Relaxed structures: P63/mmc TiSe(10-10) on Pm-3m MgAg(100)

2 cells of TiSe(10-10) on 4 of MgAg(100), with [1-210] along [010]; the film is strained by −2.7% and −3.8% in the plane and +2.8% along its normal. The learned potential PET-MAD placed the film on the substrate, for up to three pairs of terminations. DFT then relaxed up to 6 Å on each side of the interface, with the rest of the substrate held and the rest of the film rigid, and the same atoms of each slab alone.

The interface (16 Ag, 16 Mg, 16 Se and 16 Ti atoms), relaxed in r2SCAN+rVV10:
64
Lattice="6.5716 0 0 0 6.5716 0 0 0 38.4" pbc="T T F"
Mg -0.001 0 7.019
Mg 3.285 0 7.019
Mg -0.001 3.285 7.019
Mg 3.285 3.285 7.019
Ag 1.643 1.644 8.565
Ag 4.929 1.644 8.565
Ag 1.643 4.93 8.565
Ag 4.929 4.93 8.565
Mg 0 0 10.233
Mg 3.286 0 10.233
Mg 0 3.285 10.233
Mg 3.286 3.285 10.233
Ag 1.643 1.643 11.832
Ag 4.929 1.643 11.832
Ag 1.643 4.929 11.832
Ag 4.929 4.929 11.832
Mg 0 0 13.475
Mg 3.286 0 13.475
Mg 0 3.286 13.475
Mg 3.286 3.286 13.475
Ag 1.643 4.89 15.087
Ag 4.929 4.89 15.087
Ag 1.643 1.668 15.159
Ag 4.929 1.668 15.159
Mg 0 3.4 16.841
Mg 3.286 3.402 16.845
Mg 0 6.422 16.757
Mg 3.286 6.426 16.754
Ag 1.641 1.516 18.042
Ag 4.931 1.516 18.042
Ag 1.652 5.444 18.944
Ag 4.922 5.444 18.944
Se 1.644 2.97 20.171
Se 4.93 2.97 20.171
Ti 0.001 0.906 20.478
Ti 3.287 0.908 20.479
Ti 0.001 4.489 21.417
Ti 3.287 4.489 21.42
Se 1.644 6.366 22.169
Se 4.93 6.366 22.169
Se 0.002 2.745 23.219
Se 3.287 2.743 23.219
Ti 1.645 4.533 23.975
Ti 4.929 4.533 23.975
Ti 1.643 1.229 24.459
Ti 4.932 1.229 24.459
Se 0.002 6.068 25.32
Se 3.287 6.07 25.32
Se 1.645 2.911 26.309
Se 4.931 2.911 26.309
Ti 0.001 1.313 27.39
Ti 3.287 1.313 27.39
Ti 0.001 4.504 27.393
Ti 3.287 4.504 27.393
Se 1.644 6.196 28.259
Se 4.929 6.196 28.259
Se 0.005 2.909 29.502
Se 3.291 2.909 29.502
Ti 1.648 1.066 30.213
Ti 4.934 1.066 30.213
Ti 1.647 4.749 30.212
Ti 4.932 4.749 30.212
Se 0.004 6.194 31.576
Se 3.29 6.194 31.576

The strained slab of P63/mmc TiSe(10-10) alone (16 Se and 16 Ti atoms), relaxed in r2SCAN+rVV10:
32
Lattice="6.5716 0 0 0 6.5716 0 0 0 25.6" pbc="T T F"
Se 1.643 2.823 7.051
Se 4.928 2.823 7.051
Ti 0 1.322 8.348
Ti 3.286 1.322 8.348
Ti 0 4.323 8.349
Ti 3.286 4.323 8.349
Se 1.643 6.109 9.1
Se 4.929 6.109 9.1
Se 0.001 2.822 10.284
Se 3.286 2.822 10.284
Ti 1.644 1.143 11.161
Ti 4.929 1.143 11.161
Ti 1.644 4.502 11.16
Ti 4.929 4.502 11.16
Se 0.001 6.108 12.289
Se 3.287 6.108 12.289
Se 1.645 2.824 13.268
Se 4.931 2.824 13.268
Ti 0.001 1.226 14.349
Ti 3.287 1.226 14.349
Ti 0.001 4.417 14.352
Ti 3.287 4.417 14.352
Se 1.643 6.109 15.218
Se 4.929 6.109 15.218
Se 0.004 2.822 16.461
Se 3.29 2.822 16.461
Ti 1.647 0.979 17.173
Ti 4.933 0.979 17.173
Ti 1.646 4.662 17.171
Ti 4.932 4.662 17.171
Se 0.004 6.107 18.535
Se 3.29 6.107 18.535

The interface (16 Ag, 16 Mg, 16 Se and 16 Ti atoms), relaxed in r2SCAN+rVV10:
64
Lattice="6.5716 0 0 0 6.5716 0 0 0 38.4" pbc="T T F"
Ag 1.641 1.643 6.882
Ag 4.927 1.643 6.882
Ag 1.641 4.929 6.882
Ag 4.927 4.929 6.882
Mg 3.284 3.285 8.428
Mg 6.57 3.285 8.428
Mg 3.284 6.571 8.428
Mg 6.57 6.571 8.428
Ag 1.641 1.644 10.092
Ag 4.927 1.644 10.092
Ag 1.641 4.93 10.092
Ag 4.927 4.93 10.092
Mg 0 0 11.709
Mg 3.286 0 11.709
Mg 0 3.286 11.709
Mg 3.286 3.286 11.709
Ag 1.643 1.643 13.351
Ag 4.929 1.643 13.351
Ag 1.643 4.929 13.351
Ag 4.929 4.929 13.351
Mg 3.286 0 15.023
Mg 0 3.286 14.959
Mg 3.286 3.285 14.959
Mg 0 6.571 15.023
Ag 4.93 1.747 16.611
Ag 1.643 1.755 16.646
Ag 1.645 4.824 16.611
Ag 4.928 4.816 16.647
Mg 3.283 0.005 18.142
Mg 6.568 6.566 18.142
Mg 0.005 3.28 18.512
Mg 3.291 3.29 18.512
Se 4.921 0.228 20.247
Se 1.635 6.34 20.247
Ti 0.224 1.618 21.407
Ti 3.042 1.633 21.364
Ti 3.51 4.949 21.406
Ti 6.328 4.934 21.363
Se 4.922 3.137 22.305
Se 1.636 3.431 22.305
Se 3.288 0.025 23.317
Se 0.002 6.541 23.317
Ti 1.607 1.691 24.184
Ti 4.893 4.875 24.186
Ti 4.976 1.636 24.356
Ti 1.69 4.93 24.359
Se 0.004 3.305 25.405
Se 3.29 3.26 25.405
Se 1.646 6.571 26.371
Se 4.932 6.571 26.371
Ti 0.002 1.592 27.455
Ti 3.288 1.592 27.455
Ti 0.002 4.972 27.452
Ti 3.288 4.972 27.452
Se 1.645 3.284 28.321
Se 4.93 3.284 28.321
Se 0.006 6.569 29.564
Se 3.292 6.569 29.564
Ti 1.647 1.837 30.274
Ti 4.933 1.837 30.274
Ti 1.649 4.726 30.276
Ti 4.935 4.726 30.276
Se 0.005 3.281 31.639
Se 3.291 3.281 31.639
